Relaxed structures: R3m BaTiO3(11-20) on P63/mmc MgMoN2(10-12)

3 cells of BaTiO3(11-20) on 2 of MgMoN2(10-12), with [1-102] along [1-210]; the film is strained by +2.6% and −3.0% in the plane and +0.9% along its normal. The learned potential PET-MAD placed the film on the substrate, for up to three pairs of terminations. DFT then relaxed up to 6 Å on each side of the interface, with the rest of the substrate held and the rest of the film rigid, and the same atoms of each slab alone.

The interface (21 Ba, 40 Mg, 40 Mo, 80 N, 63 O and 21 Ti atoms), relaxed in r2SCAN+rVV10:
265
Lattice="5.8126 0 0 0 11.6483 0 0 0 57.6" pbc="T T F"
N 1.452 8.853 7.097
N 4.358 8.853 7.097
N 0 0.19 8.075
N 2.906 0.19 8.075
Mo 1.456 10.308 8.087
Mo 4.362 10.308 8.087
Mg 1.454 1.771 8.248
Mg 4.36 1.771 8.248
Mg 0 7.703 8.161
Mg 2.906 7.703 8.161
N 0.001 3.385 8.44
N 2.908 3.385 8.44
Mo 1.46 4.795 8.861
Mo 4.366 4.795 8.861
N 0 9.605 9.413
N 2.907 9.605 9.413
N 1.455 6.783 9.566
N 4.362 6.783 9.566
Mo 0.002 11.52 10.306
Mo 2.908 11.52 10.306
N 1.455 1.378 10.438
N 4.362 1.378 10.438
Mg 0.003 2.894 10.604
Mg 2.909 2.894 10.604
Mg 1.454 8.72 10.622
Mg 4.361 8.72 10.622
N 1.455 4.501 10.792
N 4.361 4.501 10.792
Mo 0.002 6.049 10.964
Mo 2.908 6.049 10.964
N 1.453 10.711 11.589
N 4.359 10.711 11.589
N 0.001 7.923 11.945
N 2.908 7.923 11.945
Mo 1.453 0.941 12.504
Mo 4.359 0.941 12.504
N 0 2.469 12.693
N 2.906 2.469 12.693
Mg 1.453 4.035 12.874
Mg 4.359 4.035 12.874
Mg 0 9.859 12.874
Mg 2.906 9.859 12.874
N 0 5.6 13.054
N 2.906 5.6 13.054
Mo 1.453 7.128 13.252
Mo 4.359 7.128 13.252
N 0 0.138 13.81
N 2.906 0.138 13.81
N 1.453 9.018 14.207
N 4.359 9.018 14.207
Mo 0 2.029 14.765
Mo 2.906 2.029 14.765
N 1.453 3.557 14.963
N 4.359 3.557 14.963
Mg 0 5.122 15.143
Mg 2.906 5.122 15.143
Mg 1.453 10.946 15.143
Mg 4.359 10.946 15.143
N 1.453 6.688 15.323
N 4.359 6.688 15.323
Mo 0 8.216 15.522
Mo 2.906 8.216 15.522
N 1.453 1.226 16.08
N 4.359 1.226 16.08
N 0 10.106 16.476
N 2.906 10.106 16.476
Mo 1.453 3.116 17.035
Mo 4.359 3.116 17.035
N 0 4.644 17.233
N 2.906 4.644 17.233
Mg 0 0.386 17.413
Mg 2.906 0.386 17.413
Mg 1.453 6.21 17.413
Mg 4.359 6.21 17.413
N 0 7.775 17.593
N 2.906 7.775 17.593
Mo 1.453 9.303 17.791
Mo 4.359 9.303 17.791
N 0 2.314 18.35
N 2.906 2.314 18.35
N 1.453 11.194 18.746
N 4.359 11.194 18.746
Mo 0 4.204 19.305
Mo 2.906 4.204 19.305
N 1.453 5.732 19.503
N 4.359 5.732 19.503
Mg 1.453 1.473 19.683
Mg 4.359 1.473 19.683
Mg 0 7.298 19.683
Mg 2.906 7.298 19.683
N 1.453 8.863 19.863
N 4.359 8.863 19.863
Mo 0 10.391 20.061
Mo 2.906 10.391 20.061
N 1.453 3.401 20.62
N 4.359 3.401 20.62
N 0 0.633 21.016
N 2.906 0.633 21.016
Mo 1.453 5.292 21.574
Mo 4.359 5.292 21.574
N 0 6.82 21.772
N 2.906 6.82 21.772
Mg 0 2.561 21.953
Mg 2.906 2.561 21.953
Mg 1.453 8.385 21.953
Mg 4.359 8.385 21.953
N 0 9.951 22.133
N 2.906 9.951 22.133
Mo 1.453 11.479 22.331
Mo 4.359 11.479 22.331
N 0 4.489 22.889
N 2.906 4.489 22.889
N 1.453 1.721 23.286
N 4.359 1.721 23.286
Mo 0 6.38 23.844
Mo 2.906 6.38 23.844
N 1.453 7.908 24.042
N 4.359 7.908 24.042
Mg 1.453 3.649 24.222
Mg 4.359 3.649 24.222
Mg 0 9.473 24.222
Mg 2.906 9.473 24.222
N 1.452 11.045 24.396
N 4.359 11.045 24.395
Mo 2.904 0.921 24.589
Mo 5.812 0.928 24.594
N 1.455 5.583 25.171
N 4.36 5.581 25.17
N 2.902 2.804 25.548
N 0 2.822 25.552
Mo 1.454 7.465 26.111
Mo 4.364 7.466 26.111
N 0.007 9.015 26.27
N 2.904 9.022 26.292
Mg 1.436 10.624 26.502
Mg 4.372 10.626 26.493
Mg 0.005 4.778 26.57
Mg 2.909 4.767 26.566
N 2.902 0.482 26.651
N 5.808 0.49 26.657
Mo 1.441 1.989 26.847
Mo 4.362 2.001 26.841
N 2.926 6.715 27.495
N 5.808 6.739 27.456
N 1.488 3.853 27.846
N 4.329 3.903 27.874
Mo 0.002 8.707 28.224
Mo 2.92 8.669 28.237
N 1.474 10.082 28.648
N 4.336 10.079 28.607
Mg 2.902 0.006 28.756
N 1.424 1.573 28.944
N 4.35 1.581 28.883
Mg 4.381 6.056 29.02
Mg 1.503 6.16 28.964
Mo 2.9 2.949 29.123
Mo 5.8 3.217 29.148
Mg 5.778 11.598 29.128
N 0.102 4.968 29.809
O 3.09 6.627 30.563
N 2.87 3.219 30.897
O 5.725 10.935 31.027
O 5.677 2.713 31.077
Ba 1.314 8.798 31.998
O 4.06 8.894 32.081
Ba 1.386 1.086 32.245
Ti 4.266 2.92 32.226
Ba 1.224 4.849 32.217
O 3.998 0.962 32.347
Ti 4.012 6.769 32.27
Ti 4.482 10.74 32.306
O 4.23 4.91 32.411
O 5.615 6.993 33.285
O 2.682 6.886 33.572
O 2.621 10.652 33.638
O 5.62 10.699 33.713
O 5.646 2.909 33.75
O 2.684 2.986 33.763
Ba 4.245 8.781 35.044
O 1.267 0.995 35.106
Ba 4.238 1.032 35.117
Ti 1.379 2.945 35.055
Ba 4.229 4.86 35.09
O 1.194 4.968 35.05
Ti 1.374 6.857 35.111
O 1.207 8.753 35.071
Ti 1.448 10.712 35.053
O 2.672 6.853 36.409
O 2.663 2.994 36.498
O 5.587 6.853 36.502
O 2.69 10.691 36.45
O 5.587 2.975 36.578
O 5.578 10.713 36.568
Ba 1.339 1.018 37.934
O 4.136 1.033 37.935
Ti 4.336 2.94 37.935
Ba 1.339 4.901 37.934
O 4.136 4.916 37.935
Ti 4.336 6.823 37.935
Ba 1.339 8.783 37.934
O 4.136 8.799 37.935
Ti 4.336 10.706 37.935
O 5.57 2.976 39.327
O 5.57 6.859 39.327
O 5.57 10.742 39.327
O 2.665 2.975 39.398
O 2.665 6.857 39.398
O 2.665 10.74 39.398
O 1.23 1.033 40.786
Ba 4.245 1.018 40.785
Ti 1.43 2.94 40.786
O 1.23 4.916 40.786
Ba 4.245 4.901 40.785
Ti 1.43 6.823 40.786
O 1.23 8.799 40.786
Ba 4.245 8.783 40.785
Ti 1.43 10.706 40.786
O 2.663 2.976 42.178
O 5.571 2.975 42.249
O 2.663 6.859 42.178
O 5.571 6.857 42.249
O 2.663 10.742 42.178
O 5.571 10.74 42.249
Ba 1.339 1.018 43.636
O 4.136 1.033 43.637
Ti 4.336 2.94 43.637
Ba 1.339 4.901 43.636
O 4.136 4.916 43.637
Ti 4.336 6.823 43.637
Ba 1.339 8.783 43.636
O 4.136 8.799 43.637
Ti 4.336 10.706 43.637
O 5.57 2.976 45.029
O 5.57 6.859 45.029
O 5.57 10.742 45.029
O 2.665 2.975 45.099
O 2.665 6.857 45.099
O 2.665 10.74 45.099
O 1.224 1.036 46.51
Ba 4.237 1.022 46.469
Ti 1.443 2.958 46.514
O 1.224 4.918 46.51
Ba 4.237 4.904 46.469
Ti 1.443 6.84 46.514
O 1.224 8.801 46.51
Ba 4.237 8.787 46.469
Ti 1.443 10.723 46.514
O 2.628 2.973 47.93
O 5.603 2.971 47.885
O 2.628 6.856 47.93
O 5.603 6.854 47.885
O 2.628 10.738 47.93
O 5.603 10.736 47.885
Ti 4.511 2.97 49.328
Ti 4.511 6.852 49.328
Ti 4.511 10.735 49.328
Ba 1.365 1.028 49.421
O 4.042 1.031 49.426
Ba 1.365 4.911 49.421
O 4.042 4.914 49.426
Ba 1.365 8.794 49.421
O 4.042 8.796 49.426
O 5.76 2.97 50.525
O 5.76 6.852 50.525
O 5.76 10.735 50.525

The strained slab of R3m BaTiO3(11-20) alone (21 Ba, 63 O and 21 Ti atoms), relaxed in r2SCAN+rVV10:
105
Lattice="5.8126 0 0 0 11.6483 0 0 0 33.6" pbc="T T F"
O 5.72 3.404 7.071
O 5.704 7.284 7.065
O 5.724 11.165 7.072
Ba 1.314 1.46 8.174
O 4.009 1.46 8.181
Ba 1.318 5.345 8.166
O 4.007 5.341 8.183
Ba 1.317 9.222 8.168
O 4.007 9.228 8.183
Ti 4.468 3.402 8.267
Ti 4.463 7.284 8.27
Ti 4.469 11.166 8.266
O 2.587 3.402 9.645
O 2.589 7.285 9.644
O 2.586 11.167 9.645
O 5.564 3.401 9.712
O 5.566 7.284 9.71
O 5.563 11.167 9.713
O 1.186 1.462 11.074
Ba 4.199 1.457 11.111
Ti 1.406 3.399 11.069
O 1.186 5.345 11.074
Ba 4.199 5.34 11.113
Ti 1.407 7.282 11.069
O 1.186 9.226 11.074
Ba 4.199 9.224 11.113
Ti 1.406 11.164 11.069
O 2.647 3.404 12.458
O 2.647 7.287 12.458
O 2.647 11.169 12.458
O 5.538 3.403 12.58
O 5.538 7.286 12.579
O 5.538 11.169 12.58
Ba 1.3 1.456 13.954
O 4.097 1.471 13.955
Ti 4.297 3.378 13.954
Ba 1.3 5.339 13.954
O 4.097 5.354 13.955
Ti 4.297 7.261 13.954
Ba 1.3 9.222 13.954
O 4.097 9.237 13.955
Ti 4.297 11.144 13.954
O 5.531 3.415 15.346
O 5.531 7.298 15.346
O 5.531 11.18 15.346
O 2.626 3.413 15.417
O 2.626 7.296 15.417
O 2.626 11.178 15.417
O 1.191 1.471 16.806
Ba 4.206 1.456 16.805
Ti 1.391 3.378 16.805
Ba 4.206 5.339 16.805
O 1.191 5.354 16.806
Ti 1.391 7.261 16.805
O 1.191 9.237 16.806
Ba 4.206 9.222 16.805
Ti 1.391 11.144 16.805
O 2.624 3.415 18.197
O 2.624 7.298 18.197
O 2.624 11.18 18.197
O 5.532 3.413 18.268
O 5.532 7.296 18.268
O 5.532 11.178 18.268
Ba 1.3 1.456 19.655
O 4.097 1.471 19.657
Ti 4.297 3.378 19.656
Ba 1.3 5.339 19.655
O 4.097 5.354 19.657
Ti 4.297 7.261 19.656
Ba 1.3 9.222 19.655
O 4.097 9.237 19.657
Ti 4.297 11.144 19.656
O 5.531 3.415 21.048
O 5.531 7.298 21.048
O 5.531 11.18 21.048
O 2.626 3.413 21.119
O 2.626 7.296 21.119
O 2.626 11.178 21.119
O 1.185 1.474 22.53
Ba 4.199 1.46 22.489
Ti 1.404 3.396 22.534
Ba 4.199 5.343 22.489
O 1.185 5.357 22.53
Ti 1.404 7.279 22.534
O 1.185 9.239 22.53
Ba 4.199 9.225 22.489
Ti 1.404 11.162 22.534
O 2.589 3.411 23.95
O 5.564 3.409 23.904
O 2.589 7.294 23.95
O 5.564 7.292 23.904
O 2.589 11.177 23.95
O 5.564 11.175 23.904
Ti 4.472 3.408 25.348
Ti 4.472 7.29 25.348
Ti 4.472 11.173 25.348
Ba 1.326 1.466 25.441
O 4.003 1.469 25.446
Ba 1.326 5.349 25.441
O 4.003 5.352 25.446
Ba 1.326 9.232 25.441
O 4.003 9.235 25.446
O 5.721 3.408 26.545
O 5.721 7.291 26.545
O 5.721 11.174 26.545
